Relaxed structures: Fm-3m Li2O(111) on R-3m NiBr2(0001)

4 cells of Li2O(111) on 3 of NiBr2(0001), with [1-10] along [1-100]; the film is strained by −2.3% and −2.3% in the plane and +1.2% along its normal. The learned potential PET-MAD placed the film on the substrate, for up to three pairs of terminations. DFT then relaxed up to 6 Å on each side of the interface, with the rest of the substrate held and the rest of the film rigid, and the same atoms of each slab alone.

The interface (18 Br, 56 Li, 9 Ni and 28 O atoms), relaxed in r2SCAN+rVV10:
111
Lattice="0 6.3097 0 -5.4643 -3.1548 0 0 0 50.4" pbc="T T F"
Br -3.643 0 7.687
Br 0 0 7.687
Br -1.821 3.155 7.687
Ni -3.643 -2.103 9.106
Ni -1.821 1.052 9.106
Ni 0 4.206 9.106
Br -1.821 -1.052 10.525
Br -3.643 2.103 10.525
Br 0 2.103 10.525
Br -3.643 -2.103 13.758
Br -1.821 1.052 13.758
Br 0 4.206 13.758
Ni -1.821 -1.052 15.177
Ni -3.643 2.103 15.177
Ni 0 2.103 15.177
Br -3.643 0 16.596
Br 0 0 16.596
Br -1.821 3.155 16.596
Br -5.464 -1.051 19.836
Br -3.643 2.104 19.835
Br -1.821 5.257 19.836
Ni -5.464 -3.151 21.245
Ni -3.64 -0.002 21.244
Ni -1.825 3.153 21.244
Br -3.643 -2.103 22.69
Br -1.822 1.052 22.682
Br 0 4.207 22.671
Li -5.426 -2.106 25.464
Li -2.699 -0.531 25.464
Li -5.429 1.048 25.462
Li -2.698 2.627 25.463
O -4.519 -0.53 26.148
O -4.518 2.625 26.148
O -1.787 4.202 26.147
O -1.786 1.048 26.161
Li -3.608 1.047 26.805
Li -0.876 2.625 26.804
Li -3.608 4.202 26.804
Li -0.876 5.779 26.803
Li -4.519 -0.53 28.137
Li -1.786 1.048 28.139
Li -4.519 2.625 28.138
Li -1.786 4.203 28.137
O -3.608 1.047 28.817
O -0.875 2.626 28.817
O -3.608 4.202 28.816
O -0.875 5.779 28.817
Li -5.429 -2.108 29.477
Li -2.697 -0.531 29.477
Li -5.429 1.047 29.478
Li -2.697 2.625 29.476
Li -3.608 1.047 30.81
Li -0.876 2.625 30.81
Li -3.608 4.202 30.81
Li -0.876 5.779 30.81
O -5.429 -2.107 31.477
O -2.697 -0.53 31.477
O -5.429 1.047 31.477
O -2.697 2.625 31.477
Li -4.519 -0.53 32.144
Li -1.786 1.047 32.144
Li -4.519 2.625 32.144
Li -1.786 4.202 32.144
Li -5.429 -2.108 33.476
Li -2.697 -0.53 33.476
Li -5.429 1.047 33.476
Li -2.697 2.625 33.476
O -4.519 -0.53 34.143
O -1.786 1.047 34.143
O -4.519 2.625 34.143
O -1.786 4.202 34.143
Li -3.608 1.047 34.81
Li -0.876 2.625 34.81
Li -3.608 4.202 34.81
Li -0.876 5.779 34.81
Li -4.519 -0.53 36.142
Li -1.787 1.047 36.142
Li -4.519 2.625 36.142
Li -1.787 4.202 36.142
O -3.608 1.047 36.809
O -0.876 2.625 36.809
O -3.608 4.202 36.809
O -0.876 5.78 36.809
Li -5.429 -2.108 37.476
Li -2.697 -0.53 37.476
Li -5.429 1.047 37.476
Li -2.697 2.625 37.476
Li -3.608 1.045 38.787
Li -0.876 2.623 38.787
Li -3.608 4.2 38.787
Li -0.876 5.777 38.787
O -5.426 -2.109 39.441
O -2.694 -0.532 39.441
O -5.426 1.046 39.441
O -2.694 2.623 39.441
Li -4.518 -0.533 40.11
Li -1.786 1.044 40.11
Li -4.518 2.622 40.11
Li -1.786 4.199 40.11
Li -5.428 -2.11 41.431
Li -2.695 -0.533 41.431
Li -5.428 1.045 41.431
Li -2.695 2.622 41.431
O -4.517 -0.533 42.099
O -1.785 1.045 42.099
O -4.517 2.622 42.099
O -1.785 4.199 42.099
Li -3.607 1.043 42.744
Li -0.875 2.62 42.744
Li -3.607 4.198 42.744
Li -0.875 5.775 42.744

The strained slab of Fm-3m Li2O(111) alone (56 Li and 28 O atoms), relaxed in r2SCAN+rVV10:
84
Lattice="0 6.3097 0 -5.4643 -3.1548 0 0 0 30.24" pbc="T T F"
Li -5.429 -2.107 6.49
Li -2.697 -0.529 6.49
Li -5.429 1.048 6.49
Li -2.697 2.626 6.49
O -4.518 -0.529 7.134
O -1.786 1.048 7.134
O -4.518 2.626 7.134
O -1.786 4.203 7.134
Li -3.607 1.048 7.806
Li -0.875 2.626 7.806
Li -3.607 4.203 7.806
Li -0.875 5.78 7.806
Li -4.518 -0.529 9.134
Li -1.786 1.048 9.134
Li -4.518 2.626 9.134
Li -1.786 4.203 9.134
O -3.608 1.048 9.8
O -0.876 2.626 9.8
O -3.608 4.203 9.8
O -0.875 5.78 9.8
Li -5.429 -2.107 10.468
Li -2.697 -0.529 10.468
Li -5.429 1.048 10.468
Li -2.697 2.626 10.468
Li -3.608 1.048 11.787
Li -0.876 2.626 11.787
Li -3.608 4.203 11.787
Li -0.876 5.78 11.787
O -5.429 -2.107 12.455
O -2.697 -0.529 12.455
O -5.429 1.048 12.455
O -2.697 2.626 12.455
Li -4.519 -0.529 13.121
Li -1.786 1.048 13.121
Li -4.519 2.626 13.121
Li -1.786 4.203 13.121
Li -5.429 -2.107 14.454
Li -2.697 -0.529 14.454
Li -5.429 1.048 14.454
Li -2.697 2.626 14.454
O -4.518 -0.529 15.121
O -1.786 1.048 15.121
O -4.518 2.626 15.121
O -1.786 4.203 15.121
Li -3.608 1.048 15.788
Li -0.876 2.626 15.788
Li -3.608 4.203 15.788
Li -0.876 5.78 15.788
Li -4.519 -0.529 17.12
Li -1.787 1.048 17.12
Li -4.519 2.626 17.12
Li -1.787 4.203 17.12
O -3.608 1.048 17.787
O -0.876 2.626 17.787
O -3.608 4.203 17.787
O -0.876 5.781 17.787
Li -5.429 -2.107 18.454
Li -2.697 -0.529 18.454
Li -5.429 1.048 18.454
Li -2.697 2.626 18.454
Li -3.608 1.046 19.765
Li -0.876 2.623 19.765
Li -3.608 4.201 19.765
Li -0.876 5.778 19.765
O -5.426 -2.108 20.419
O -2.694 -0.531 20.419
O -5.426 1.047 20.419
O -2.694 2.624 20.419
Li -4.518 -0.532 21.088
Li -1.786 1.045 21.088
Li -4.518 2.622 21.088
Li -1.786 4.2 21.088
Li -5.428 -2.109 22.409
Li -2.695 -0.532 22.409
Li -5.428 1.046 22.409
Li -2.695 2.623 22.409
O -4.517 -0.532 23.077
O -1.785 1.046 23.077
O -4.517 2.623 23.077
O -1.785 4.2 23.077
Li -3.607 1.044 23.722
Li -0.875 2.622 23.722
Li -3.607 4.199 23.722
Li -0.875 5.776 23.722
